Relaxed structures from a DFT study of the etch step (*O)2Si(CH3)2 + HF(g) + H2O(g) → (*O)SiF(CH3)2 + *OH + H2O(g) (HF breaking the Si-O back bond, with H2O as the proton's relay) on amorphous SiO2 with 4.1 Si-CH3 per nm²

They can include metastable forms, forms that only their symmetry keeps from distorting, and reference structures, such as a clean host or a free molecule. Many lattices were held, and may come from another functional. Learned potentials proposed many of the starting structures, and made any amorphous part.

A slab (6 C, 1 F, 25 H, 54 O and 29 Si atoms), relaxed in r2SCAN+rVV10 with the first 34 atoms held:
115
Lattice="12.0481 0 0 -0.1842 12.0409 0 0 0 27.5" pbc="T T F"
H 6.495 8.504 6
H 1.397 2.37 6.221
H 5.891 4.253 6.189
H 11.44 11.547 6.235
O 0.269 11.591 6.618
O 0.771 2.226 6.933
O 8.161 3.645 7.092
H 10.633 4.226 7.212
Si 6.606 3.958 7.436
Si 6.571 8.685 7.449
Si 0.771 0.764 7.654
O 7.192 10.182 7.743
H 2.94 4.14 7.884
Si 9.444 3.98 8.027
O 5.941 2.668 8.148
O 7.549 7.546 8.092
O 5.076 8.57 8.086
O 2.237 0.405 8.21
O 6.488 5.182 8.481
O 9.145 0.083 8.704
O 11.695 0.874 8.784
O 9.067 5.368 8.81
O 3.884 10.753 8.875
O 9.703 2.679 8.951
Si 7.654 6.183 8.968
Si 7.948 10.878 9
Si 3.326 0.06 9.347
Si 10.2 1.178 9.301
Si 4.285 9.267 9.312
O 8.806 9.659 9.647
O 2.968 8.441 9.835
O 6.863 11.426 10.101
O 5.329 9.28 10.562
O 2.308 11.819 10.685
Si 3.023 4.298 9.33
O 3.02 5.893 9.474
O 4.471 1.164 9.661
Si 5.365 2.513 9.663
O 4.389 3.746 9.993
O 1.813 3.589 10.147
O 7.284 6.48 10.498
Si 2.839 7.026 10.579
O 6.55 2.619 10.778
O 10.355 1.111 10.904
Si 9.167 9.457 11.226
O 1.377 6.791 11.258
O 11.726 3.309 11.528
O 10.652 9.982 11.519
O 4.105 7.049 11.605
Si 1.296 3.323 11.66
O 8.988 7.941 11.741
Si 7.101 11.503 11.715
O 9.054 3.211 11.785
Si 10.468 2.377 11.913
Si 4.976 8.399 11.927
O 7.998 0.871 12.024
Si 7.618 2.435 11.981
Si 7.652 7.04 11.964
Si 1.982 0.284 12.127
O 8.131 10.334 12.099
O 1.924 1.921 12.218
O 0.306 11.784 12.334
O 6.398 7.92 12.54
O 1.689 4.588 12.634
Si 1.145 6.133 12.729
H 8.594 5.217 12.839
Si 11.397 10.588 12.817
O 5.864 11.411 12.756
O 4.039 9.286 12.896
O 7.898 5.857 13.025
O 2.72 11.623 13.257
O 10.755 1.874 13.413
O 11.692 6.133 13.377
O 0.194 9.345 13.415
O 7.12 2.813 13.47
O 1.94 7.194 13.686
O 10.358 11.279 13.868
Si 3.373 10.31 13.964
Si 1.155 8.464 14.381
Si 5.949 11.388 14.425
Si 10.327 0.742 14.504
H 7.026 9.252 14.707
H 8.259 10.504 14.71
O 8.775 1.075 14.836
Si 7.404 1.967 14.857
O 2.295 9.496 14.876
O 6.218 0.87 14.983
Si 11.463 6.344 15.013
C 7.253 10.266 15.045
O 4.517 10.833 14.955
H 6.978 6.925 15.136
O 9.886 6.518 15.316
H 11.664 3.968 15.521
O 0.194 7.734 15.469
H 1.18 4.769 15.685
H 0.37 0.81 15.778
C 0.108 4.876 15.881
C 11.353 0.879 16.02
H 8.185 3.917 16.083
H 7.245 10.268 16.138
C 7.191 6.918 16.206
C 7.42 3.153 16.252
H 6.454 3.658 16.328
H 11.185 1.822 16.544
H 6.832 5.967 16.606
Si 8.99 7.116 16.554
H 11.115 0.061 16.706
H 6.619 7.717 16.686
F 9.349 8.674 16.664
H -0.032 4.939 16.963
H 7.627 2.652 17.201
H 9.36 5.254 18.132
C 9.506 6.339 18.153
H 10.558 6.539 18.374
H 8.914 6.737 18.982

A slab (6 C, 1 F, 25 H, 54 O and 29 Si atoms), relaxed in r2SCAN+rVV10 with the first 34 atoms held:
115
Lattice="12.0481 0 0 -0.1842 12.0409 0 0 0 27.5" pbc="T T F"
H 6.495 8.504 6
H 1.397 2.37 6.221
H 5.891 4.253 6.189
H 11.44 11.547 6.235
O 0.269 11.591 6.618
O 0.771 2.226 6.933
O 8.161 3.645 7.092
H 10.633 4.226 7.212
Si 6.606 3.958 7.436
Si 6.571 8.685 7.449
Si 0.771 0.764 7.654
O 7.192 10.182 7.743
H 2.94 4.14 7.884
Si 9.444 3.98 8.027
O 5.941 2.668 8.148
O 7.549 7.546 8.092
O 5.076 8.57 8.086
O 2.237 0.405 8.21
O 6.488 5.182 8.481
O 9.145 0.083 8.704
O 11.695 0.874 8.784
O 9.067 5.368 8.81
O 3.884 10.753 8.875
O 9.703 2.679 8.951
Si 7.654 6.183 8.968
Si 7.948 10.878 9
Si 3.326 0.06 9.347
Si 10.2 1.178 9.301
Si 4.285 9.267 9.312
O 8.806 9.659 9.647
O 2.968 8.441 9.835
O 6.863 11.426 10.101
O 5.329 9.28 10.562
O 2.308 11.819 10.685
Si 3.026 4.297 9.335
O 3.048 5.891 9.489
O 4.479 1.162 9.664
Si 5.379 2.511 9.684
O 4.393 3.743 9.997
O 1.813 3.596 10.158
O 7.286 6.476 10.511
Si 2.872 7.027 10.594
O 10.334 1.069 10.9
O 6.516 2.635 10.867
Si 9.183 9.418 11.219
O 1.431 6.786 11.299
O 11.718 3.264 11.533
O 10.702 9.84 11.491
O 4.149 7.063 11.614
Si 1.284 3.309 11.665
Si 7.111 11.463 11.713
O 9.057 3.162 11.763
O 8.94 7.91 11.817
Si 10.459 2.332 11.914
Si 4.922 8.476 11.933
Si 7.629 2.428 12.048
Si 7.516 7.098 11.976
Si 1.972 0.275 12.125
O 7.926 0.849 12.078
O 8.23 10.375 12.086
O 1.913 1.907 12.221
O 0.299 11.74 12.263
O 6.41 8.18 12.455
O 1.676 4.558 12.655
O 5.881 11.228 12.733
Si 1.179 6.116 12.761
O 3.887 9.32 12.828
Si 11.468 10.491 12.758
H 4.998 4.351 12.954
O 7.421 5.975 13.126
O 11.705 6.164 13.32
O 0.334 9.274 13.3
O 2.673 11.648 13.308
O 10.744 1.78 13.396
O 7.301 2.775 13.611
H 9.55 7.701 13.606
O 1.994 7.124 13.757
O 10.447 11.138 13.85
C 5.022 4.582 14.024
Si 3.325 10.314 13.979
H 4.064 5.043 14.283
Si 6.351 5.819 14.396
Si 1.204 8.424 14.384
Si 5.976 11.228 14.399
Si 10.41 0.605 14.475
O 9.71 7.433 14.524
H 5.108 3.638 14.561
F 5.498 7.178 14.598
H 8.244 10.244 14.65
Si 11.116 6.677 14.788
O 6.271 0.73 14.875
O 8.853 0.844 14.854
Si 7.509 1.769 14.911
H 6.94 9.071 14.9
O 2.286 9.489 14.926
O 4.523 10.754 14.939
C 7.253 10.103 15.078
O 0.149 7.765 15.421
H 10.39 4.446 15.451
H 0.504 0.69 15.653
C 11.501 0.798 15.939
H 8.173 5.058 15.884
C 10.949 5.252 15.935
C 7.348 5.762 15.941
H 7.776 6.761 16.061
H 11.938 4.867 16.202
H 7.316 10.253 16.161
H 11.377 1.781 16.4
C 7.486 2.602 16.545
H 11.281 0.035 16.69
H 6.615 3.239 16.693
H 8.385 3.181 16.76
H 6.739 5.535 16.819
H 10.433 5.532 16.856
H 7.434 1.789 17.278
